Relaxed structures from a DFT study of these cases:
- Fe (Im-3m)
- pseudomorphic Fe on Nb(110)

They can include metastable forms and reference structures, such as a clean host or a free molecule. Learned potentials proposed many of the starting structures, and made any amorphous part.

Whole layers (FeNb8, net moment 2.5 μB), relaxed in r2SCAN+rVV10 with the first 2 atoms held:
9
Lattice="2.8524 0 0 1.9016 2.6893 0 0 0 38.3" pbc="T T F"
Nb 0 0 2
Nb 0.951 1.345 4.329
Nb 0 0 6.652
Nb 3.803 1.345 8.979
Nb 4.752 2.687 11.303
Nb 3.798 1.339 13.638
Nb 4.747 2.682 15.94
Nb 3.796 1.336 18.307
Fe 4.747 2.681 20.244

Whole layers (FeNb8, net moment 2.3 μB), relaxed in PBEsol with the first 2 atoms held:
9
Lattice="2.8331 0 0 1.8887 2.6711 0 0 0 38.0407" pbc="T T F"
Nb 0 0 1.986
Nb 0.944 1.336 4.3
Nb 1.887 2.668 6.612
Nb 0.939 1.327 8.922
Nb 1.88 2.658 11.235
Nb 0.932 1.317 13.551
Nb 1.874 2.649 15.844
Nb 0.929 1.312 18.197
Fe 1.874 2.647 20.055

Whole layers (FeNb8, net moment 2.3 μB), relaxed in rev-vdW-DF2 with the first 2 atoms held:
9
Lattice="2.8514 0 0 1.9009 2.6883 0 0 0 38.2862" pbc="T T F"
Nb 0 0 1.999
Nb 0.951 1.344 4.327
Nb 1.899 2.686 6.655
Nb 0.947 1.339 8.977
Nb 1.897 2.681 11.304
Nb 0.944 1.333 13.634
Nb 1.894 2.677 15.941
Nb 0.942 1.33 18.307
Fe 1.893 2.674 20.191

Whole layers (FeNb8, net moment 2.4 μB), relaxed in RPBE with the first 2 atoms held:
9
Lattice="2.8831 0 0 1.9221 2.7182 0 0 0 38.7117" pbc="T T F"
Nb 0 0 2.022
Nb 0.961 1.359 4.376
Nb 0 0 6.724
Nb 0.961 1.358 9.073
Nb 1.922 2.716 11.423
Nb 0.96 1.355 13.781
Nb 1.922 2.714 16.109
Nb 0.961 1.355 18.5
Fe 1.922 2.714 20.425

Whole layers (Fe2Nb8, net moment 5.5 μB), relaxed in r2SCAN+rVV10 with the first 2 atoms held:
10
Lattice="2.8524 0 0 1.9016 2.6893 0 0 0 38.3" pbc="T T F"
Nb 0 0 2
Nb 0.951 1.345 4.329
Nb 0 0 6.65
Nb 0.952 1.345 8.98
Nb 0.002 0.002 11.305
Nb 0.954 1.347 13.63
Nb 0.003 0.003 15.962
Nb 0.954 1.348 18.28
Fe 0.003 0.004 20.325
Fe 3.806 1.349 21.965

Whole layers (Fe2Nb8, net moment 4.9 μB), relaxed in PBEsol with the first 2 atoms held:
10
Lattice="2.8331 0 0 1.8887 2.6711 0 0 0 38.0407" pbc="T T F"
Nb 0 0 1.987
Nb 0.944 1.336 4.3
Nb 2.832 0.001 6.61
Nb 3.775 1.338 8.921
Nb 2.829 0.003 11.232
Nb 3.772 1.338 13.543
Nb 2.827 0.003 15.86
Nb 3.771 1.34 18.16
Fe 2.827 0.004 20.131
Fe 3.772 1.34 21.705

Whole layers (Fe2Nb8, net moment 5 μB), relaxed in rev-vdW-DF2 with the first 2 atoms held:
10
Lattice="2.8514 0 0 1.9009 2.6883 0 0 0 38.2862" pbc="T T F"
Nb 0 0 1.999
Nb 0.951 1.344 4.327
Nb 0 0 6.654
Nb 0.95 1.343 8.979
Nb 1.899 2.686 11.305
Nb 0.947 1.34 13.631
Nb 1.898 2.683 15.962
Nb 0.947 1.338 18.276
Fe 1.899 2.682 20.273
Fe 0.949 1.338 21.874

Whole layers (Fe2Nb8, net moment 5.2 μB), relaxed in RPBE with the first 2 atoms held:
10
Lattice="2.8831 0 0 1.9221 2.7182 0 0 0 38.7117" pbc="T T F"
Nb 0 0 2.021
Nb 0.961 1.359 4.376
Nb 2.883 0.001 6.721
Nb 3.844 1.361 9.073
Nb 2.883 0.002 11.423
Nb 3.844 1.362 13.773
Nb 2.882 0.003 16.13
Nb 3.843 1.362 18.467
Fe 2.883 0.002 20.516
Fe 3.845 1.361 22.173

Whole layers (Fe3Nb8, net moment 8.3 μB), relaxed in r2SCAN+rVV10 with the first 2 atoms held:
11
Lattice="2.8524 0 0 1.9016 2.6893 0 0 0 38.3" pbc="T T F"
Nb 0 0 2
Nb 0.951 1.345 4.329
Nb 0 0 6.651
Nb 0.951 1.345 8.98
Nb 2.853 0.001 11.302
Nb 3.804 1.347 13.637
Nb 2.853 0.002 15.955
Nb 3.804 1.347 18.27
Fe 2.853 0.002 20.294
Fe 0.952 1.346 22.04
Fe 0.001 0.001 23.709

Whole layers (Fe3Nb8, net moment 7.3 μB), relaxed in PBEsol with the first 2 atoms held:
11
Lattice="2.8331 0 0 1.8887 2.6711 0 0 0 38.0407" pbc="T T F"
Nb 0 0 1.987
Nb 0.944 1.336 4.3
Nb 2.833 0.002 6.611
Nb 3.778 1.341 8.921
Nb 2.835 0.01 11.232
Nb 3.78 1.349 13.546
Nb 2.836 0.016 15.86
Nb 3.781 1.353 18.172
Fe 2.836 0.018 20.105
Fe 3.78 1.354 21.767
Fe 2.835 0.019 23.374

Whole layers (Fe3Nb8, net moment 7.5 μB), relaxed in rev-vdW-DF2 with the first 2 atoms held:
11
Lattice="2.8514 0 0 1.9009 2.6883 0 0 0 38.2862" pbc="T T F"
Nb 0 0 1.999
Nb 0.951 1.344 4.327
Nb 2.851 0 6.654
Nb 3.801 1.344 8.978
Nb 4.751 2.687 11.303
Nb 3.8 1.342 13.632
Nb 4.75 2.686 15.959
Nb 3.799 1.341 18.285
Fe 4.75 2.685 20.242
Fe 0.949 1.341 21.933
Fe 1.899 2.685 23.567

Whole layers (Fe3Nb8, net moment 7.8 μB), relaxed in RPBE with the first 2 atoms held:
11
Lattice="2.8831 0 0 1.9221 2.7182 0 0 0 38.7117" pbc="T T F"
Nb 0 0 2.021
Nb 0.961 1.359 4.376
Nb 2.883 0.001 6.723
Nb 3.845 1.362 9.074
Nb 2.884 0.005 11.423
Nb 3.846 1.366 13.781
Nb 2.886 0.007 16.128
Nb 3.848 1.367 18.471
Fe 2.887 0.009 20.486
Fe 3.85 1.368 22.257
Fe 2.889 0.01 23.946

Whole layers (FeNb8, net moment 2.1 μB), relaxed in r2SCAN+rVV10 with the first 2 atoms held:
9
Lattice="2.8524 0 0 1.9016 2.6893 0 0 0 38.3" pbc="T T F"
Nb 0 0 2
Nb 0.951 1.345 4.329
Nb 0.001 0.001 6.652
Nb 0.955 1.348 8.976
Nb 0.005 0.005 11.302
Nb 0.953 1.346 13.631
Nb 1.902 2.688 15.941
Fe 0.952 1.344 17.979
Nb 1.903 2.689 19.907

Whole layers (FeNb8, net moment 1.5 μB), relaxed in PBEsol with the first 2 atoms held:
9
Lattice="2.8331 0 0 1.8887 2.6711 0 0 0 38.0407" pbc="T T F"
Nb 0 0 1.986
Nb 0.944 1.336 4.3
Nb 2.833 0 6.611
Nb 3.776 1.336 8.919
Nb 2.831 0.001 11.231
Nb 3.775 1.337 13.542
Nb 2.83 0.002 15.851
Fe 3.774 1.338 17.8
Nb 2.83 0.003 19.634

Whole layers (FeNb8, net moment 1.5 μB), relaxed in rev-vdW-DF2 with the first 2 atoms held:
9
Lattice="2.8514 0 0 1.9009 2.6883 0 0 0 38.2862" pbc="T T F"
Nb 0 0 1.999
Nb 0.951 1.344 4.327
Nb 0 0.001 6.654
Nb 0.952 1.346 8.975
Nb 0.003 0.004 11.301
Nb 0.954 1.349 13.628
Nb 0.004 0.005 15.947
Fe 0.954 1.349 17.921
Nb 0.004 0.005 19.782

Whole layers (FeNb8, net moment 1.7 μB), relaxed in RPBE with the first 2 atoms held:
9
Lattice="2.8831 0 0 1.9221 2.7182 0 0 0 38.7117" pbc="T T F"
Nb 0 0 2.022
Nb 0.961 1.359 4.376
Nb 0 0.001 6.723
Nb 3.845 1.361 9.071
Nb 2.886 0.005 11.423
Nb 3.848 1.366 13.776
Nb 2.888 0.007 16.112
Fe 3.848 1.366 18.145
Nb 2.887 0.007 20.058
